Relaxed crystal structures

Au2SbSe3 (P-3m1), relaxed in r2SCAN+rVV10:
{"group": "P-3m1", "cell": {"a": 3.913, "c": 9.742}, "sites": [["Au", "2d", "1/3", "2/3", 0.1707], ["Sb", "1a", 0, 0, 0], ["Se", "1b", 0, 0, 0.5], ["Se", "2d", "1/3", "2/3", 0.6748]]}

Au2SbSe3 (P-1), relaxed in r2SCAN+rVV10:
{"group": "P-1", "cell": {"a": 5.833, "b": 6.487, "c": 9.071, "alpha": 102.82, "beta": 75.31, "gamma": 114.71}, "sites": [["Au", "1a", 0, 0, 0], ["Au", "1b", 0, 0, 0.5], ["Au", "1f", 0.5, 0, 0.5], ["Au", "1g", 0, 0.5, 0.5], ["Sb", "2i", 0.3269, 0.6434, 0.0999], ["Se", "2i", 0.1982, -0.0031, 0.2204], ["Se", "2i", 0.875, 0.3159, 0.1592], ["Se", "2i", 0.4439, 0.6161, 0.365]]}

Au2SbSe3 (P-1), relaxed in r2SCAN+rVV10:
{"group": "P-1", "cell": {"a": 6.999, "b": 7.106, "c": 7.469, "alpha": 101.95, "beta": 81.15, "gamma": 118.96}, "sites": [["Au", "1a", 0, 0, 0], ["Au", "1d", 0.5, 0, 0], ["Au", "1c", 0, 0.5, 0], ["Au", "1e", 0.5, 0.5, 0], ["Sb", "2i", 0.188, 0.3504, 0.4713], ["Se", "2i", 0.8388, 0.338, 0.2868], ["Se", "2i", 0.1565, 0.8743, 0.1853], ["Se", "2i", 0.5069, 0.6698, 0.3177]]}

Au2SbSe3 (C2/m), no spin, relaxed in r2SCAN+rVV10:
{"group": "C2/m", "cell": {"a": 8.03, "b": 3.84, "c": 20.032, "beta": 102.47}, "sites": [["Au", "2a", 0, 0, 0], ["Au", "2c", 0, 0, 0.5], ["Au", "4i", 0.468, 0, 0.1566], ["Sb", "4i", -0.0519, 0, 0.3234], ["Se", "4i", 0.6439, 0, 0.0718], ["Se", "4i", 0.2798, 0, 0.2369], ["Se", "4i", 0.7495, 0, 0.4069]]}

Au2SbSe3 (P1), relaxed in r2SCAN+rVV10:
{"group": "P1", "cell": {"a": 7.216, "b": 7.075, "c": 41.561, "alpha": 91.24, "beta": 90.05, "gamma": 120.74}, "sites": [["Au", "1a", 0, 0, 0], ["Au", "1a", 0.0889, 0.3629, 0.0433], ["Au", "1a", 0.2671, 0.8157, -0.012], ["Au", "1a", 0.4229, 0.2769, 0.0186], ["Au", "1a", 0.5795, 0.6797, -0.0114], ["Au", "1a", 0.7068, 0.1345, -0.0018], ["Au", "1a", 0.8552, 0.559, 0.0152], ["Au", "1a", 0.1506, -0.0896, 0.0601], ["Se", "1a", 0.3763, 0.7588, 0.0421], ["Se", "1a", -0.1171, 0.0115, 0.0719], ["Au", "1a", 0.2636, 0.627, 0.1364], ["Au", "1a", 0.7708, 0.6477, 0.1377], ["Au", "1a", 0.2811, 0.1245, 0.1335], ["Au", "1a", 0.7495, 0.13, 0.1368], ["Se", "1a", 0.1135, 0.8149, 0.1691], ["Se", "1a", 0.5965, 0.8105, 0.1704], ["Se", "1a", 0.4387, 0.4614, 0.1036], ["Se", "1a", 0.9188, 0.4607, 0.105], ["Au", "1a", 0.4372, 0.4709, 0.238], ["Au", "1a", 0.938, 0.4709, 0.2379], ["Au", "1a", 0.4379, -0.0286, 0.2382], ["Au", "1a", 0.9375, -0.0299, 0.2377], ["Se", "1a", 0.2756, 0.6474, 0.271], ["Se", "1a", 0.7764, 0.6467, 0.2707], ["Se", "1a", 0.0988, 0.2941, 0.2049], ["Se", "1a", 0.5997, 0.2956, 0.2052], ["Au", "1a", 0.1075, 0.308, 0.3403], ["Au", "1a", 0.6074, 0.3079, 0.3402], ["Au", "1a", 0.1074, 0.8079, 0.3402], ["Au", "1a", 0.6075, 0.8081, 0.3403], ["Se", "1a", 0.446, 0.484, 0.3731], ["Se", "1a", 0.9455, 0.4839, 0.3731], ["Se", "1a", 0.2689, 0.132, 0.3074], ["Se", "1a", 0.7691, 0.1317, 0.3074], ["Au", "1a", 0.2775, 0.1463, 0.4433], ["Au", "1a", 0.7769, 0.1444, 0.4425], ["Au", "1a", 0.2762, 0.646, 0.4427], ["Au", "1a", 0.7782, 0.6453, 0.4426], ["Se", "1a", 0.114, 0.3236, 0.4755], ["Se", "1a", 0.619, 0.3227, 0.4754], ["Se", "1a", 0.4372, 0.9698, 0.4102], ["Se", "1a", 0.9409, 0.9694, 0.4101], ["Se", "1a", 0.4356, 0.4515, 0.5419], ["Se", "1a", 0.7571, 0.0972, 0.5416], ["Se", "1a", 0.0915, 0.778, 0.5405], ["Sb", "1a", 0.7612, 0.4557, 0.5775], ["Sb", "1a", 0.0877, 0.1059, 0.5773], ["Sb", "1a", 0.4337, 0.7844, 0.5777], ["Se", "1a", 0.0937, 0.4532, 0.6237], ["Se", "1a", 0.4316, 0.1262, 0.6229], ["Se", "1a", 0.764, 0.7887, 0.6205], ["Sb", "1a", 0.4184, 0.4582, 0.6665], ["Sb", "1a", 0.7611, 0.1375, 0.6664], ["Sb", "1a", 0.0993, 0.7958, 0.6672], ["Se", "1a", 0.7661, 0.4672, 0.703], ["Se", "1a", 0.101, 0.1402, 0.7029], ["Se", "1a", 0.4247, 0.8018, 0.7034], ["Se", "1a", 0.0977, 0.4754, 0.7695], ["Se", "1a", 0.4267, 0.1442, 0.7694], ["Se", "1a", 0.7818, 0.8149, 0.7695], ["Sb", "1a", 0.435, 0.4696, 0.8064], ["Sb", "1a", 0.7874, 0.1575, 0.806], ["Sb", "1a", 0.0988, 0.8197, 0.8042], ["Se", "1a", 0.7621, 0.4916, 0.8506], ["Se", "1a", 0.0991, 0.1588, 0.8486], ["Se", "1a", 0.4524, 0.8244, 0.854], ["Sb", "1a", 0.0986, 0.4973, 0.8962], ["Sb", "1a", 0.4436, 0.1613, 0.8961], ["Sb", "1a", 0.7464, 0.8251, 0.8935], ["Se", "1a", 0.4288, 0.5002, 0.9318], ["Se", "1a", 0.7661, 0.1773, 0.9332], ["Se", "1a", 0.1255, 0.8359, 0.9342]]}

Au8Sb6Se17 (P-1), no spin, relaxed in r2SCAN+rVV10:
{"group": "P-1", "cell": {"a": 7.192, "b": 7.017, "c": 19.453, "alpha": 93.65, "beta": 91.53, "gamma": 120.8}, "sites": [["Se", "1a", 0, 0, 0], ["Se", "2i", 0.3327, 0.6674, -0.0047], ["Sb", "2i", 0.6985, 0.0385, 0.0968], ["Sb", "2i", 0.0182, 0.6894, 0.0975], ["Sb", "2i", 0.3629, 0.356, 0.0955], ["Se", "2i", 0.3835, 0.0612, 0.1743], ["Se", "2i", 0.7136, 0.7087, 0.174], ["Se", "2i", 0.0377, 0.381, 0.1769], ["Au", "2i", 0.3969, 0.059, 0.3891], ["Au", "2i", 0.8955, 0.0572, 0.3874], ["Au", "2i", 0.3953, 0.5583, 0.3888], ["Au", "2i", 0.8971, 0.5587, 0.3889], ["Se", "2i", 0.0483, 0.8672, 0.3177], ["Se", "2i", 0.5427, 0.8663, 0.3174], ["Se", "2i", 0.2443, 0.2478, 0.4594], ["Se", "2i", 0.7482, 0.248, 0.4594]]}

Au2SbSe3 (P-1), relaxed in r2SCAN+rVV10:
{"group": "P-1", "cell": {"a": 6.768, "b": 6.329, "c": 9.135, "alpha": 95.12, "beta": 69.45, "gamma": 72.02}, "sites": [["Au", "1a", 0, 0, 0], ["Au", "1d", 0.5, 0, 0], ["Au", "1c", 0, 0.5, 0], ["Au", "1e", 0.5, 0.5, 0], ["Sb", "2i", 0.7709, 0.2392, 0.5039], ["Se", "2i", 0.5567, 0.7409, 0.1912], ["Se", "2i", 0.0876, 0.2323, 0.1751], ["Se", "2i", 0.8928, 0.8006, 0.4137]]}

Au2SbSe3 (C2/m), no spin, relaxed in r2SCAN+rVV10:
{"group": "C2/m", "cell": {"a": 25.997, "b": 3.713, "c": 6.595, "beta": 100.88}, "sites": [["Au", "4i", 0.1747, 0, 0.5349], ["Au", "4i", 0.675, 0, 0.0284], ["Sb", "4i", 0.0095, 0, 0.2243], ["Se", "4i", 0.5603, 0, 0.7641], ["Se", "4i", 0.7228, 0, 0.746], ["Se", "4i", 0.6288, 0, 0.3172]]}

Au2SbSe3 (C2/c), relaxed in r2SCAN+rVV10:
{"group": "C2/c", "cell": {"a": 7.23, "b": 11.998, "c": 14.874, "beta": 97.14}, "sites": [["Au", "4a", 0, 0, 0], ["Au", "4b", 0, 0.5, 0], ["Au", "4c", 0.25, 0.25, 0], ["Au", "4d", 0.25, 0.25, 0.5], ["Sb", "4e", 0, 0.1512, 0.25], ["Sb", "4e", 0, 0.7961, 0.25], ["Se", "8f", 0.322, 0.141, 0.1452], ["Se", "8f", 0.7737, 0.9274, 0.0904], ["Se", "8f", 0.8275, 0.31, 0.1549]]}

Au2SbSe3 (P-1), no spin, relaxed in r2SCAN+rVV10:
{"group": "P-1", "cell": {"a": 6.997, "b": 7.112, "c": 7.469, "alpha": 78.03, "beta": 81.19, "gamma": 60.99}, "sites": [["Au", "1a", 0, 0, 0], ["Au", "1c", 0, 0.5, 0], ["Au", "1d", 0.5, 0, 0], ["Au", "1e", 0.5, 0.5, 0], ["Sb", "2i", 0.1878, 0.1498, 0.4711], ["Se", "2i", 0.1564, 0.6256, 0.1853], ["Se", "2i", 0.1616, 0.8381, 0.7134], ["Se", "2i", 0.4931, 0.1696, 0.6822]]}

Au2SbSe3 (P-1), relaxed in r2SCAN+rVV10:
{"group": "P-1", "cell": {"a": 7.337, "b": 7.418, "c": 12.061, "alpha": 91.75, "beta": 93.44, "gamma": 102.44}, "sites": [["Au", "1a", 0, 0, 0], ["Au", "1b", 0, 0, 0.5], ["Au", "1d", 0.5, 0, 0], ["Au", "1f", 0.5, 0, 0.5], ["Au", "2i", 0.1725, 0.9668, 0.2793], ["Au", "2i", 0.2481, 0.0245, 0.7625], ["Sb", "2i", 0.2183, 0.5211, 0.1193], ["Sb", "2i", 0.2349, 0.4552, 0.4346], ["Se", "2i", 0.0302, 0.6371, 0.2735], ["Se", "2i", 0.096, 0.7186, 0.9305], ["Se", "2i", 0.2176, 0.8364, 0.5912], ["Se", "2i", 0.2973, 0.2004, 0.9404], ["Se", "2i", 0.3549, 0.2805, 0.2713], ["Se", "2i", 0.4638, 0.2915, 0.5952]]}

Au2SbSe3 (C2/m), relaxed in r2SCAN+rVV10:
{"group": "C2/m", "cell": {"a": 8.032, "b": 3.832, "c": 19.569, "beta": 89.25}, "sites": [["Au", "2a", 0, 0, 0], ["Au", "2c", 0, 0, 0.5], ["Au", "4i", 0.3728, 0, 0.1555], ["Sb", "4i", 0.403, 0, 0.3308], ["Se", "4i", 0.5995, 0, 0.0728], ["Se", "4i", 0.1626, 0, 0.2467], ["Se", "4i", 0.7771, 0, 0.4169]]}

Au2SbSe3 (Cm), relaxed in r2SCAN+rVV10:
{"group": "Cm", "cell": {"a": 7.71, "b": 3.762, "c": 20.512, "beta": 97.97}, "sites": [["Au", "2a", 0, 0, 0], ["Au", "2a", 0.4163, 0, 0.1518], ["Au", "2a", 0.8401, 0, 0.3056], ["Au", "2a", 0.2395, 0, 0.4599], ["Sb", "2a", 0.9829, 0, 0.5337], ["Sb", "2a", 0.5794, 0, 0.8341], ["Se", "2a", 0.6302, 0, 0.0743], ["Se", "2a", 0.3574, 0, 0.9281], ["Se", "2a", 0.2112, 0, 0.2323], ["Se", "2a", 0.469, 0, 0.3793], ["Se", "2a", 0.5655, 0, 0.6209], ["Se", "2a", 0.9231, 0, 0.7578]]}

Au2SbSe3 (Pbcm), relaxed in r2SCAN+rVV10:
{"group": "Pbcm", "cell": {"a": 6.171, "b": 28.237, "c": 7.411}, "sites": [["Au", "4a", 0, 0, 0], ["Au", "4c", 0.1002, 0.25, 0], ["Au", "4c", 0.601, 0.25, 0], ["Au", "4d", 0.499, 0.5001, 0.25], ["Sb", "4d", 0.2492, 0.1563, 0.25], ["Sb", "4d", 0.4571, 0.3417, 0.25], ["Se", "4d", 0.0643, 0.306, 0.25], ["Se", "4d", 0.1677, 0.5465, 0.25], ["Se", "4d", 0.1712, 0.954, 0.25], ["Se", "4d", 0.362, 0.6941, 0.25], ["Se", "8e", 0.3624, 0.0965, 0.5008]]}

AuSbSe2 (C2/c), relaxed in r2SCAN+rVV10:
{"group": "C2/c", "cell": {"a": 18.737, "b": 6.267, "c": 7.496, "beta": 102.38}, "sites": [["Au", "4e", 0, 0.2445, 0.25], ["Au", "4e", 0, 0.7526, 0.25], ["Sb", "8f", 0.1422, 0.1134, 0.5788], ["Se", "8f", 0.0848, 0.2771, 0.0454], ["Se", "8f", 0.2336, 0.0053, 0.3771]]}
